Relaxed surfaces of Pr5CsIr3Ru9Si10Sb2 (Pmm2)

Miller indices refer to the conventional cell with roughly a = 4.2 Å, b = 4.2 Å, c = 32.9 Å. A slab's termination, or an adsorbate's site, needn't be the most stable one. Unless it was free, the lattice is the bulk crystal's, which may come from another functional.

A (001) slab (2 Cs, 6 Ir, 10 Pr, 18 Ru, 4 Sb and 20 Si atoms), relaxed in r2SCAN with the first 46 atoms held:
60
Lattice="5.9308 0 0 -0.0013 5.9308 0 0 0 49.2119" pbc="T T F"
Si 2.965 0 13.291
Si -0.001 2.965 13.291
Pr 0 0 14.626
Pr 2.965 2.965 14.626
Si 2.965 0 15.974
Si -0.001 2.965 15.974
Ir 1.482 1.483 17.138
Ru 4.448 1.483 17.142
Ru 1.482 4.448 17.142
Ir 4.447 4.448 17.138
Si 0 0 18.292
Si 2.965 2.965 18.292
Pr 2.965 0 19.665
Pr -0.001 2.965 19.665
Si 0 0 21.005
Si 2.965 2.965 21.005
Ru 1.482 1.483 22.112
Ru 4.448 1.483 22.112
Ru 1.482 4.448 22.112
Ru 4.447 4.448 22.112
Si 2.965 0 23.227
Si -0.001 2.965 23.227
Pr 0 0 24.572
Pr 2.965 2.965 24.572
Si 2.965 0 25.918
Si -0.001 2.965 25.918
Ir 1.482 1.483 27.081
Ru 4.448 1.483 27.082
Ru 1.482 4.448 27.082
Ir 4.447 4.448 27.081
Si 0 0 28.238
Si 2.965 2.965 28.238
Pr 2.965 0 29.586
Pr -0.001 2.965 29.586
Si 0 0 30.947
Si 2.965 2.965 30.947
Ru 1.482 1.483 32.055
Ru 4.448 1.483 32.052
Ru 1.482 4.448 32.052
Ru 4.447 4.448 32.055
Si 2.965 0 33.167
Si -0.001 2.965 33.167
Pr 0 0 34.496
Pr 2.965 2.965 34.496
Si 2.965 0 35.887
Si -0.001 2.965 35.887
Cs 2.965 0 8.496
Sb 0 0 10.681
Sb 2.965 2.965 10.681
Ru 1.477 1.488 12.208
Ru 4.453 1.488 12.206
Ru 1.476 4.443 12.206
Ru 4.452 4.443 12.208
Ir 1.483 1.482 36.971
Ru 4.445 1.48 36.994
Ir 4.446 4.449 36.971
Ru 1.484 4.451 36.994
Sb 0 0 38.546
Sb 2.965 2.965 38.546
Cs -0.001 2.965 40.7

A (115) slab (4 Cs, 12 Ir, 20 Pr, 36 Ru, 8 Sb and 40 Si atoms), relaxed in r2SCAN with the first 50 atoms held:
120
Lattice="5.9308 0 0 2.9686 36.0247 0 0 0 27.6266" pbc="T T F"
Ir 4.446 7.029 11.824
Ru 1.48 7.052 11.835
Ir 4.447 21.316 11.769
Ru 7.413 21.32 11.771
Si 2.965 25.451 12.009
Cs 5.929 11.331 12.14
Pr 5.93 18.417 12.087
Pr 5.928 4.163 12.157
Si 5.931 33.263 12.284
Ru 1.481 15.603 12.443
Ru 4.446 15.598 12.441
Ru 1.48 1.327 12.503
Ru 4.445 1.325 12.502
Si 2.964 19.645 12.641
Si 2.963 5.43 12.729
Pr 2.965 34.492 12.839
Si 5.93 27.476 12.924
Sb 2.963 13.608 13.169
Ru 4.448 31.599 13.159
Ir 7.413 31.599 13.159
Si 5.931 35.732 13.399
Pr 2.965 28.702 13.477
Si 5.93 21.758 13.595
Sb 5.928 7.848 13.821
Ru 4.447 25.85 13.816
Ru 7.413 25.85 13.816
Si 5.93 29.928 14.031
Si 5.929 15.979 14.239
Pr 2.964 23.009 14.16
Si 5.928 1.73 14.312
Ir 1.48 5.809 14.527
Ru 4.445 5.831 14.537
Ru 4.446 20.1 14.473
Ir 7.412 20.095 14.471
Si 5.93 24.231 14.712
Cs 2.963 10.11 14.843
Pr 2.963 17.196 14.789
Pr 2.962 2.942 14.859
Si 2.965 32.043 14.986
Ru 1.48 14.378 15.143
Ru 4.446 14.383 15.145
Ru 1.479 0.104 15.205
Ru 4.445 0.107 15.206
Si 5.929 18.424 15.344
Si 5.928 4.209 15.432
Pr 5.93 33.272 15.541
Si 2.964 26.255 15.626
Sb 5.928 12.387 15.871
Ir 4.447 30.378 15.861
Ru 7.413 30.379 15.862
Sb 5.891 9.698 8.09
Si 5.901 24.22 8.378
Cs 2.951 12.477 8.76
Pr 2.963 25.386 8.847
Si 5.919 4.165 9.038
Si 5.924 18.473 9.021
Ir 1.598 8.137 9.243
Ru 4.261 8.111 9.234
Ru 4.423 22.603 9.197
Ir 7.4 22.638 9.218
Pr 2.948 19.752 9.315
Pr 2.941 5.324 9.371
Si 5.93 26.431 9.413
Si 2.936 34.499 9.705
Ru 1.608 16.982 9.794
Ru 4.318 16.981 9.795
Ru 1.497 2.596 9.89
Ru 4.429 2.596 9.893
Si 5.928 20.902 9.911
Si 5.925 6.583 10.02
Pr 5.929 35.725 10.071
Sb 5.929 14.988 10.373
Si 2.959 28.791 10.434
Ir 4.418 32.925 10.57
Ru 7.415 32.894 10.556
Si 5.928 0.93 10.669
Pr 5.914 30.002 10.687
Si 2.966 23.002 10.959
Ru 4.445 27.113 11.071
Ru 7.415 27.112 11.07
Sb 2.963 9.125 11.19
Si 2.964 31.187 11.289
Pr 5.921 24.169 11.516
Si 2.962 2.981 11.657
Si 2.963 17.28 11.67
Si 2.961 34.446 16.016
Pr 5.919 27.507 16.165
Si 2.962 20.549 16.318
Ru 4.444 24.629 16.503
Ru 7.414 24.63 16.502
Sb 2.965 6.503 16.606
Si 2.965 28.678 16.666
Si 2.963 14.841 16.949
Ir 4.416 18.834 17.047
Si 2.956 0.433 17.051
Ru 7.407 18.868 17.063
Pr 5.915 21.82 17.133
Ir 4.444 4.399 17.179
Ru 1.428 4.469 17.203
Si 2.957 23.014 17.422
Pr 5.916 1.672 17.633
Pr 5.927 16.104 17.575
Si 5.927 30.775 17.722
Ru 4.405 34.777 17.81
Ru 7.449 34.783 17.812
Ru 1.284 13.376 17.853
Ru 4.642 13.379 17.852
Si 2.932 17.274 17.925
Si 2.904 2.876 17.977
Cs 5.919 9.051 18.325
Si 5.928 25.113 18.308
Pr 2.954 31.973 18.311
Ir 7.409 29.045 18.417
Ru 4.413 29.08 18.435
Si 5.927 33.227 18.658
Sb 2.963 11.846 18.991
Pr 2.958 26.111 18.951
Ru 4.443 23.531 19.122
Ru 7.411 23.537 19.128
Si 5.897 27.49 19.288

A (114) slab (4 Cs, 12 Ir, 20 Pr, 36 Ru, 8 Sb and 40 Si atoms), relaxed in r2SCAN with the first 49 atoms held:
120
Lattice="5.9308 0 0 0.0025 34.9089 0 0 0 28.1252" pbc="T T F"
Si 5.93 25.509 11.997
Ir 1.481 21.367 12.078
Ru 4.446 21.372 12.079
Pr 5.93 34.587 12.124
Si 5.929 17.246 12.165
Sb 5.928 9.106 12.377
Si 2.962 0.958 12.586
Pr 2.963 18.502 12.619
Ru 1.482 31.728 12.668
Ir 4.447 31.727 12.667
Si 2.964 27.598 12.752
Si 5.929 19.769 13.077
Ir 1.48 7.128 13.239
Ru 4.445 7.151 13.248
Cs 2.963 11.441 13.221
Ru 1.48 15.719 13.19
Ru 4.446 15.724 13.192
Pr 5.93 28.863 13.209
Si 5.928 3.045 13.341
Si 2.964 30.129 13.667
Pr 2.962 4.296 13.792
Ru 1.481 26.046 13.768
Ru 4.446 26.046 13.768
Si 2.963 21.949 13.864
Sb 5.928 13.791 14.07
Si 5.928 5.604 14.265
Pr 5.929 23.241 14.331
Ru 1.479 1.493 14.356
Ru 4.445 1.496 14.357
Si 5.93 32.311 14.455
Si 2.963 24.501 14.786
Ru 1.48 20.364 14.868
Ir 4.446 20.36 14.867
Pr 2.964 33.579 14.913
Si 2.963 16.238 14.954
Sb 2.962 8.099 15.166
Pr 5.928 17.494 15.408
Si 5.93 34.859 15.375
Si 5.929 26.591 15.541
Ir 1.481 30.719 15.456
Ru 4.446 30.72 15.457
Si 2.963 18.761 15.866
Ru 1.479 6.144 16.037
Ir 4.445 6.12 16.028
Cs 5.928 10.433 16.01
Ru 1.48 14.716 15.981
Ru 4.445 14.712 15.979
Pr 2.963 27.856 15.998
Si 2.962 2.038 16.13
Ru 1.474 27.967 8.308
Ru 4.447 27.962 8.305
Si 2.931 24.015 8.446
Pr 5.924 25.416 8.665
Si 5.907 34.327 9.037
Sb 2.931 9.489 9.238
Si 2.961 26.452 9.234
Pr 2.963 0.613 9.419
Ru 1.446 22.496 9.42
Ir 4.447 22.535 9.434
Si 2.966 18.358 9.529
Cs 5.915 12.287 9.756
Pr 5.917 19.607 9.774
Si 0 1.73 9.88
Si 5.923 28.618 9.969
Ir 1.475 32.815 10.006
Ru 4.43 32.783 9.992
Si 2.963 20.86 10.247
Pr 2.948 29.843 10.183
Ru 1.388 16.882 10.369
Ru 4.543 16.876 10.369
Ru 1.347 7.98 10.534
Ir 4.525 8.005 10.539
Si 2.959 4.124 10.761
Si 5.929 31.15 10.845
Pr 5.904 5.288 10.898
Ru 1.475 27.066 10.999
Ru 4.451 27.064 10.999
Sb 2.962 14.947 11.172
Si 5.931 23.012 11.16
Ru 1.478 2.514 11.514
Ru 4.449 2.511 11.515
Si 2.96 6.546 11.477
Pr 2.953 24.234 11.553
Si 2.969 33.332 11.707
Si 0.002 29.111 16.418
Pr 5.916 3.305 16.585
Ru 1.478 24.997 16.612
Ru 4.45 24.999 16.613
Si 5.925 20.942 16.68
Sb 2.962 12.709 16.754
Si 2.956 4.505 16.919
Ru 1.483 0.462 17.124
Ru 4.432 0.457 17.122
Pr 2.946 22.173 17.204
Si 2.962 31.287 17.279
Si 5.923 23.382 17.383
Ir 1.448 19.288 17.539
Ru 4.442 19.323 17.554
Si 5.928 15.277 17.75
Pr 5.912 32.573 17.94
Sb 5.925 6.942 18.062
Ir 4.433 29.62 18.117
Ru 1.469 29.65 18.13
Si 2.953 33.803 18.135
Si 2.964 25.791 18.232
Pr 2.961 16.59 18.258
Si 5.897 17.792 18.533
Ir 1.524 4.894 18.712
Ru 4.343 4.957 18.723
Ru 1.689 13.837 18.691
Ru 4.237 13.833 18.69
Pr 5.929 26.916 18.696
Si 5.918 1.038 18.892
Si 2.94 28.103 19.088
Pr 2.948 2.083 19.453
Cs 2.952 9.551 19.472
Si 5.872 3.472 19.648
Ru 1.473 34.423 19.806
Ru 4.435 34.419 19.803
Sb 5.929 12.383 19.924

A (112) slab (4 Cs, 12 Ir, 20 Pr, 36 Ru, 8 Sb and 40 Si atoms), relaxed in r2SCAN with the first 48 atoms held:
120
Lattice="5.9308 0 0 0.0013 33.3633 0 0 0 29.1513" pbc="T T F"
Pr 2.964 26.426 12.241
Ru 1.481 18.825 12.375
Ru 4.446 18.82 12.374
Si 5.93 27.745 12.48
Sb 2.963 12.164 12.678
Si 2.964 29.931 12.874
Ru 1.48 5.516 12.984
Ru 4.446 5.519 12.985
Cs 5.929 14.607 13.12
Pr 5.93 31.255 13.114
Ir 1.481 23.675 13.251
Ru 4.446 23.68 13.252
Si 2.964 32.579 13.353
Sb 2.963 17.065 13.564
Si 5.928 1.499 13.765
Ru 1.48 10.382 13.863
Ir 4.446 10.357 13.859
Pr 2.963 2.826 14.005
Si 5.929 19.626 14.026
Ru 1.481 28.571 14.135
Ru 4.446 28.571 14.135
Si 5.928 4.165 14.247
Pr 2.963 20.94 14.264
Si 5.929 22.266 14.503
Si 2.963 6.349 14.641
Pr 5.928 7.657 14.878
Si 2.963 24.547 14.915
Ir 1.48 0.097 15.019
Ru 4.445 0.098 15.019
Si 2.963 9.026 15.125
Pr 5.929 25.899 15.16
Ru 1.48 18.292 15.292
Ru 4.446 18.297 15.293
Si 2.963 27.218 15.398
Sb 5.928 11.637 15.597
Si 5.929 29.404 15.793
Ru 1.48 4.991 15.903
Ru 4.445 4.989 15.902
Cs 2.963 14.079 16.038
Pr 2.963 30.727 16.032
Ir 4.446 23.148 16.169
Ru 1.48 23.153 16.17
Si 5.929 32.052 16.271
Sb 5.928 16.538 16.482
Si 2.962 0.972 16.683
Ir 1.48 9.83 16.777
Ru 4.445 9.855 16.781
Pr 5.928 2.299 16.923
Si 5.924 20.718 8.379
Pr 2.953 22.013 8.562
Si 0.016 23.155 8.893
Si 2.954 25.721 9.292
Pr 0.009 26.936 9.406
Sb 5.89 12.036 9.546
Ru 1.622 19.447 9.487
Ru 4.299 19.449 9.488
Cs 2.948 14.888 9.589
Si 2.967 28.067 9.687
Si 5.925 30.604 10.144
Ru 1.458 5.935 10.177
Ru 4.463 5.938 10.176
Ru 1.482 24.207 10.328
Ir 4.444 24.205 10.33
Pr 2.953 31.775 10.285
Sb 5.928 17.666 10.544
Si 0.009 32.943 10.581
Si 2.944 2.113 11.024
Pr 5.929 3.467 10.997
Ir 1.574 10.779 11.044
Ru 4.293 10.752 11.043
Si 2.96 20.244 11.216
Ru 1.48 29.111 11.16
Ru 4.448 29.111 11.159
Si 2.965 4.625 11.345
Pr 5.922 21.388 11.416
Si 2.965 22.795 11.615
Si 5.925 6.871 11.727
Pr 2.945 8.056 11.713
Si 5.93 25.1 12.011
Ru 1.479 0.645 12.078
Ir 4.445 0.647 12.077
Si 5.926 9.491 12.205
Si 2.965 19.135 16.956
Ru 1.482 28.047 17.043
Ru 4.446 28.046 17.044
Si 2.96 3.612 17.187
Pr 0.008 20.564 17.363
Si 2.983 21.733 17.419
Si 5.924 5.796 17.564
Pr 2.958 7.188 17.722
Si 5.908 24.086 17.822
Si 5.92 8.408 17.932
Ru 1.477 32.929 17.895
Ir 4.445 32.926 17.893
Ru 1.295 17.931 18.181
Ru 4.64 17.936 18.183
Pr 2.959 25.387 18.289
Si 5.929 26.678 18.294
Sb 2.957 11.065 18.598
Si 2.965 28.893 18.701
Ru 1.474 4.433 18.872
Ru 4.44 4.441 18.878
Ir 1.5 22.726 18.906
Ru 4.43 22.713 18.94
Pr 0.002 30.142 19.124
Si 2.977 31.497 19.137
Si 5.902 0.481 19.562
Ru 1.348 9.233 19.615
Ir 4.509 9.179 19.614
Cs 5.918 13.811 19.623
Sb 2.969 16.68 19.625
Ru 1.477 27.544 19.843
Ru 4.45 27.542 19.843
Pr 2.946 1.623 19.901
Si 5.917 2.969 19.908
Si 2.949 5.493 20.313
Pr 5.918 6.616 20.606
Ir 1.471 32.438 20.63
Ru 4.432 32.445 20.668
Si 2.911 7.931 20.753

A (101) slab (3 Cs, 9 Ir, 15 Pr, 27 Ru, 6 Sb and 30 Si atoms), relaxed in r2SCAN with the first 38 atoms held:
90
Lattice="4.1932 0 0 0 33.0988 0 0 0 30.1145" pbc="T T F"
Ru 2.097 19.772 12.543
Pr 2.097 4.177 12.665
Pr 0 22.17 12.849
Ru 0 6.623 12.977
Si 2.097 7.728 13.118
Ir 2.097 24.661 13.168
Si 0 25.806 13.314
Si 2.097 10.426 13.463
Ru 0 11.527 13.604
Si 0 28.498 13.658
Ru 2.097 29.596 13.798
Cs 2.097 15.52 14.114
Pr 0 32.036 14.11
Ir 2.097 1.426 14.428
Si 0 2.573 14.574
Ru 0 19.501 14.622
Si 2.097 20.58 14.76
Si 0 5.261 14.917
Ru 2.097 6.36 15.058
Si 2.097 23.241 15.1
Ru 0 24.4 15.248
Pr 0 8.781 15.367
Pr 2.097 26.903 15.568
Ir 2.097 11.237 15.681
Sb 0 12.792 15.88
Ru 0 29.33 15.878
Si 2.097 30.436 16.019
Si 2.097 0.007 16.36
Ru 0 1.161 16.508
Sb 0 17.733 16.511
Ru 2.097 19.24 16.703
Pr 2.097 3.645 16.825
Pr 0 21.639 17.01
Ru 0 6.091 17.138
Si 2.097 7.197 17.279
Ir 2.097 24.13 17.328
Si 0 25.275 17.474
Si 2.097 9.895 17.623
Sb 0 19.589 7.759
Ru 2.097 20.853 8.441
Pr 0 22.99 8.519
Si 0 26.258 9.079
Ir 2.097 25.248 9.211
Cs 2.097 16.665 9.449
Si 0 29.16 9.488
Ru 2.097 30.237 9.709
Pr 0 32.749 9.895
Si 0 2.957 10.353
Ru 0 20.171 10.375
Ir 2.097 1.912 10.462
Si 2.097 21.226 10.701
Si 0 5.787 10.764
Ru 2.097 6.853 10.962
Si 2.097 23.753 10.995
Pr 0 9.47 11.146
Ru 0 24.904 11.138
Sb 0 12.995 11.199
Pr 2.097 27.467 11.291
Ir 2.097 11.629 11.568
Ru 0 29.908 11.724
Si 2.097 31.013 11.899
Si 2.097 0.472 12.269
Sb 0 18.323 12.259
Ru 0 1.622 12.399
Ru 0 10.996 17.792
Si 0 27.913 17.782
Ru 2.097 29.015 17.942
Pr 0 31.497 18.382
Ir 2.097 0.94 18.55
Cs 2.097 14.991 18.591
Si 0 2.09 18.675
Ru 0 19.119 18.713
Si 2.097 20.176 18.856
Si 0 4.641 19.007
Ru 2.097 5.724 19.181
Si 2.097 22.757 19.293
Ru 0 23.89 19.315
Pr 0 8.157 19.564
Pr 2.097 26.321 19.76
Ir 2.097 10.568 19.87
Ru 0 28.728 19.969
Sb 0 12.105 20.179
Si 2.097 29.809 20.167
Ru 0 0.705 20.536
Si 2.097 32.71 20.558
Pr 2.097 3.049 21.051
Ru 0 5.376 21.205
Si 2.097 6.473 21.427
Si 2.097 9.059 21.728
Ru 0 10.115 21.815

A (101) slab (5 Cs, 15 Ir, 25 Pr, 45 Ru, 10 Sb and 50 Si atoms), relaxed in r2SCAN with the first 38 atoms held:
150
Lattice="4.1932 0 0 0 33.0988 0 0 0 38.4352" pbc="T T F"
Ru 2.097 19.24 16.703
Pr 2.097 3.645 16.825
Pr 0 21.639 17.01
Ru 0 6.091 17.138
Si 2.097 7.197 17.279
Ir 2.097 24.13 17.328
Si 0 25.275 17.474
Si 2.097 9.895 17.623
Ru 0 10.996 17.764
Si 0 27.966 17.818
Ru 2.097 29.065 17.958
Cs 2.097 14.989 18.274
Pr 0 31.504 18.27
Ir 2.097 0.895 18.588
Si 0 2.042 18.734
Ru 0 18.97 18.783
Si 2.097 20.048 18.921
Si 0 4.729 19.078
Ru 2.097 5.828 19.218
Si 2.097 22.71 19.261
Ru 0 23.869 19.409
Pr 0 8.25 19.527
Pr 2.097 26.371 19.728
Ir 2.097 10.705 19.841
Sb 0 12.261 20.04
Ru 0 28.799 20.038
Si 2.097 29.904 20.18
Si 2.097 32.574 20.521
Ru 0 0.629 20.668
Sb 0 17.202 20.671
Ru 2.097 18.709 20.864
Pr 2.097 3.114 20.985
Pr 0 21.107 21.17
Ru 0 5.56 21.298
Si 2.097 6.665 21.439
Ir 2.097 23.598 21.488
Si 0 24.743 21.634
Si 2.097 9.363 21.784
Sb 0 19.852 7.654
Ru 2.097 21.08 8.393
Pr 0 23.185 8.51
Si 0 26.392 9.126
Cs 2.097 16.997 9.196
Ir 2.097 25.368 9.26
Si 0 29.181 9.505
Ru 2.097 30.274 9.73
Pr 0 32.737 9.907
Si 0 2.898 10.339
Ru 0 20.329 10.307
Ir 2.097 1.869 10.481
Si 2.097 21.372 10.666
Si 0 5.811 10.756
Ru 2.097 6.861 10.966
Pr 0 9.367 11.106
Sb 0 12.806 11.135
Si 2.097 23.875 11.051
Ru 0 25.007 11.194
Pr 2.097 27.531 11.335
Ir 2.097 11.447 11.597
Ru 0 29.94 11.745
Si 2.097 31.036 11.929
Sb 0 18.41 12.122
Si 2.097 0.474 12.325
Ru 0 1.614 12.436
Ru 2.097 19.859 12.447
Pr 2.097 4.159 12.559
Pr 0 22.223 12.874
Ru 0 6.608 12.982
Si 2.097 7.707 13.153
Ir 2.097 24.758 13.249
Si 0 25.898 13.376
Ru 0 11.434 13.55
Si 2.097 10.289 13.565
Cs 2.097 15.379 13.692
Si 0 28.513 13.659
Ru 2.097 29.6 13.809
Pr 0 32.035 14.175
Ir 2.097 1.449 14.485
Ru 0 19.487 14.533
Si 0 2.6 14.598
Si 2.097 20.552 14.719
Si 0 5.224 14.91
Ru 2.097 6.317 15.062
Si 2.097 23.264 15.11
Ru 0 24.422 15.267
Pr 0 8.75 15.385
Pr 2.097 26.932 15.598
Ir 2.097 11.243 15.692
Sb 0 12.782 15.813
Ru 0 29.346 15.885
Si 2.097 30.441 16.03
Si 2.097 0.011 16.377
Ru 0 1.163 16.527
Sb 0 17.755 16.463
Ru 0 10.473 21.955
Si 0 27.447 21.979
Ru 2.097 28.545 22.125
Pr 0 30.963 22.406
Cs 2.097 14.483 22.563
Ir 2.097 0.341 22.733
Si 0 1.493 22.879
Ru 0 18.404 23.005
Si 2.097 19.489 23.103
Si 0 4.176 23.216
Ru 2.097 5.275 23.364
Si 2.097 22.182 23.403
Ru 0 23.342 23.532
Pr 0 7.7 23.698
Pr 2.097 25.879 23.838
Ir 2.097 10.121 24.046
Ru 0 28.299 24.198
Sb 0 11.678 24.288
Si 2.097 29.396 24.356
Si 2.097 31.986 24.653
Ru 0 0.047 24.77
Pr 2.097 2.548 25.074
Sb 0 16.801 25.092
Ru 2.097 18.313 25.152
Ru 0 4.977 25.438
Pr 0 20.666 25.383
Si 2.097 6.072 25.595
Ir 2.097 23.191 25.574
Si 0 24.332 25.679
Si 2.097 8.736 25.972
Si 0 26.872 26.078
Ru 0 9.847 26.157
Ru 2.097 27.961 26.259
Pr 0 30.416 26.705
Ir 2.097 32.947 26.828
Si 0 0.988 26.935
Cs 2.097 13.81 26.963
Ru 0 18.284 27.2
Si 0 3.508 27.288
Si 2.097 19.338 27.289
Ru 2.097 4.582 27.479
Si 2.097 21.902 27.623
Ru 0 23.011 27.571
Pr 0 6.996 27.9
Pr 2.097 25.247 28.099
Ir 2.097 9.399 28.224
Ru 0 27.652 28.279
Si 2.097 28.721 28.495
Sb 0 10.933 28.554
Ru 0 32.733 28.818
Si 2.097 31.653 28.872
Pr 2.097 1.91 29.364
Ru 0 4.209 29.498
Si 2.097 5.299 29.741
Si 2.097 7.877 30.07
Ru 0 8.927 30.171

A (011) slab (3 Cs, 9 Ir, 15 Pr, 27 Ru, 6 Sb and 30 Si atoms), relaxed in r2SCAN with the first 38 atoms held:
90
Lattice="4.1941 0 0 0 33.0986 0 0 0 30.1084" pbc="T T F"
Ru 2.097 13.331 12.541
Pr 2.097 28.922 12.664
Pr 0 10.928 12.848
Ru 0 26.473 12.977
Si 2.097 25.37 13.117
Ru 2.097 8.432 13.167
Si 0 7.292 13.313
Si 2.097 22.672 13.462
Ir 0 21.596 13.6
Si 0 4.6 13.656
Ru 2.097 3.502 13.797
Pr 0 1.063 14.108
Cs 2.097 17.578 14.113
Ru 2.097 31.672 14.426
Ru 0 13.592 14.622
Si 0 30.525 14.573
Si 2.097 12.519 14.759
Si 0 27.838 14.916
Si 2.097 9.857 15.099
Ru 2.097 26.741 15.056
Ir 0 8.703 15.246
Pr 0 24.317 15.366
Pr 2.097 6.195 15.566
Ru 2.097 21.836 15.682
Ru 0 3.768 15.876
Sb 0 20.306 15.878
Si 2.097 2.662 16.018
Si 2.097 33.092 16.359
Sb 0 15.365 16.509
Ir 0 31.938 16.506
Ru 2.097 13.863 16.701
Pr 2.097 29.453 16.823
Pr 0 11.459 17.008
Ru 0 27.004 17.136
Ru 2.097 8.964 17.327
Si 2.097 25.901 17.277
Si 0 7.823 17.472
Si 2.097 23.203 17.622
Sb 0 13.495 7.743
Ru 2.097 12.246 8.45
Pr 0 10.159 8.518
Si 0 6.798 9.148
Ru 2.097 7.892 9.159
Cs 2.097 16.421 9.444
Si 0 3.991 9.511
Ru 2.097 2.894 9.71
Pr 0 0.486 9.924
Ru 0 12.921 10.378
Si 0 30.066 10.421
Ru 2.097 31.189 10.409
Si 2.097 11.871 10.709
Si 0 27.328 10.774
Si 2.097 9.342 10.995
Ru 2.097 26.24 10.956
Ir 0 8.188 11.129
Pr 0 23.676 11.105
Sb 0 20.121 11.247
Pr 2.097 5.648 11.305
Ru 2.097 21.518 11.536
Ru 0 3.187 11.735
Si 2.097 2.087 11.896
Si 2.097 32.607 12.247
Sb 0 14.777 12.261
Ir 0 31.453 12.386
Si 0 5.197 17.777
Ir 0 22.125 17.788
Ru 2.097 4.09 17.95
Pr 0 1.611 18.407
Ru 2.097 32.134 18.542
Cs 2.097 18.134 18.575
Ru 0 13.979 18.717
Si 0 30.991 18.66
Si 2.097 12.92 18.857
Si 0 28.45 19.006
Ru 2.097 27.367 19.185
Ir 0 9.254 19.265
Si 2.097 10.308 19.37
Pr 0 24.961 19.567
Pr 2.097 6.933 19.785
Ru 2.097 22.522 19.871
Ru 0 4.423 19.969
Si 2.097 3.372 20.187
Sb 0 21.004 20.181
Ir 0 32.394 20.494
Si 2.097 0.302 20.634
Pr 2.097 30.135 21.073
Ru 0 27.736 21.208
Si 2.097 26.64 21.432
Ir 0 23.048 21.767
Si 2.097 24.06 21.774

A (011) slab (5 Cs, 15 Ir, 25 Pr, 45 Ru, 10 Sb and 50 Si atoms), relaxed in r2SCAN with the first 38 atoms held:
150
Lattice="4.1941 0 0 0 33.0986 0 0 0 38.4273" pbc="T T F"
Ru 2.097 13.863 16.701
Pr 2.097 29.453 16.823
Pr 0 11.459 17.008
Ru 0 27.004 17.136
Ru 2.097 8.964 17.327
Si 2.097 25.901 17.277
Si 0 7.823 17.472
Si 2.097 23.203 17.622
Si 0 5.132 17.816
Ir 0 22.127 17.759
Ru 2.097 4.034 17.956
Pr 0 1.594 18.268
Cs 2.097 18.109 18.272
Ru 2.097 32.203 18.586
Si 0 31.056 18.732
Ru 0 14.123 18.781
Si 2.097 13.05 18.918
Si 0 28.369 19.075
Ru 2.097 27.273 19.215
Si 2.097 10.388 19.258
Ir 0 9.234 19.406
Pr 0 24.848 19.525
Pr 2.097 6.727 19.726
Ru 2.097 22.368 19.842
Ru 0 4.299 20.036
Sb 0 20.837 20.037
Si 2.097 3.194 20.177
Si 2.097 0.524 20.518
Sb 0 15.896 20.668
Ir 0 32.469 20.665
Ru 2.097 14.394 20.86
Pr 2.097 29.984 20.983
Pr 0 11.991 21.167
Ru 0 27.535 21.296
Si 2.097 26.433 21.436
Ru 2.097 9.495 21.486
Si 0 8.355 21.632
Si 2.097 23.734 21.781
Sb 0 13.217 7.642
Ru 2.097 12.006 8.404
Pr 0 9.943 8.506
Si 0 6.692 9.191
Ru 2.097 7.79 9.213
Cs 2.097 16.068 9.173
Si 0 3.947 9.526
Ru 2.097 2.845 9.731
Pr 0 0.462 9.93
Ru 0 12.764 10.31
Si 0 30.113 10.407
Ru 2.097 31.222 10.427
Si 2.097 11.731 10.679
Si 0 27.295 10.773
Pr 0 23.812 11.042
Ru 2.097 26.215 10.97
Si 2.097 9.232 11.058
Sb 0 20.371 11.148
Ir 0 8.091 11.189
Pr 2.097 5.581 11.339
Ru 2.097 21.756 11.545
Ru 0 3.149 11.756
Si 2.097 2.056 11.925
Sb 0 14.7 12.12
Si 2.097 32.602 12.294
Ru 2.097 13.255 12.447
Ir 0 31.453 12.418
Pr 2.097 28.924 12.566
Pr 0 10.885 12.88
Ru 0 26.473 12.997
Ru 2.097 8.343 13.244
Si 2.097 25.381 13.164
Si 0 7.196 13.377
Ir 0 21.713 13.545
Cs 2.097 17.788 13.644
Si 2.097 22.824 13.564
Si 0 4.584 13.662
Ru 2.097 3.49 13.809
Pr 0 1.062 14.167
Ru 0 13.619 14.532
Ru 2.097 31.653 14.468
Si 0 30.494 14.594
Si 2.097 12.553 14.718
Si 0 27.872 14.914
Si 2.097 9.835 15.109
Ru 2.097 26.78 15.065
Ir 0 8.679 15.262
Pr 0 24.348 15.394
Pr 2.097 6.172 15.597
Ru 2.097 21.842 15.683
Sb 0 20.331 15.799
Ru 0 3.752 15.885
Si 2.097 2.654 16.029
Si 2.097 33.084 16.371
Sb 0 15.349 16.466
Ir 0 31.931 16.518
Ir 0 22.651 21.949
Si 0 5.649 21.982
Ru 2.097 4.556 22.128
Pr 0 2.142 22.41
Cs 2.097 18.61 22.569
Ru 2.097 32.759 22.727
Si 0 31.61 22.876
Ru 0 14.692 23.009
Si 2.097 13.61 23.099
Si 0 28.923 23.21
Si 2.097 10.918 23.395
Ru 2.097 27.83 23.358
Ir 0 9.767 23.518
Pr 0 25.398 23.695
Pr 2.097 7.227 23.842
Ru 2.097 22.95 24.048
Ru 0 4.799 24.203
Sb 0 21.42 24.286
Si 2.097 3.707 24.365
Si 2.097 1.113 24.657
Ir 0 33.06 24.761
Sb 0 16.276 25.114
Pr 2.097 30.556 25.063
Ru 2.097 14.765 25.167
Pr 0 12.436 25.374
Ru 0 28.117 25.431
Ru 2.097 9.901 25.563
Si 2.097 27.027 25.586
Si 0 8.772 25.663
Si 2.097 24.364 25.971
Si 0 6.231 26.078
Ir 0 23.276 26.15
Ru 2.097 5.14 26.274
Pr 0 2.685 26.714
Ru 2.097 0.129 26.819
Si 0 32.098 26.92
Cs 2.097 19.31 26.961
Ru 0 14.796 27.222
Si 2.097 13.74 27.308
Si 0 29.582 27.282
Ir 0 10.138 27.519
Ru 2.097 28.506 27.477
Si 2.097 11.177 27.679
Pr 0 26.118 27.897
Pr 2.097 7.942 28.106
Ru 2.097 23.688 28.225
Ru 0 5.471 28.282
Si 2.097 4.419 28.512
Sb 0 22.173 28.552
Ir 0 0.384 28.773
Si 2.097 1.396 28.925
Pr 2.097 31.256 29.368
Ru 0 28.895 29.496
Si 2.097 27.803 29.739
Ir 0 24.231 30.12
Si 2.097 25.242 30.114
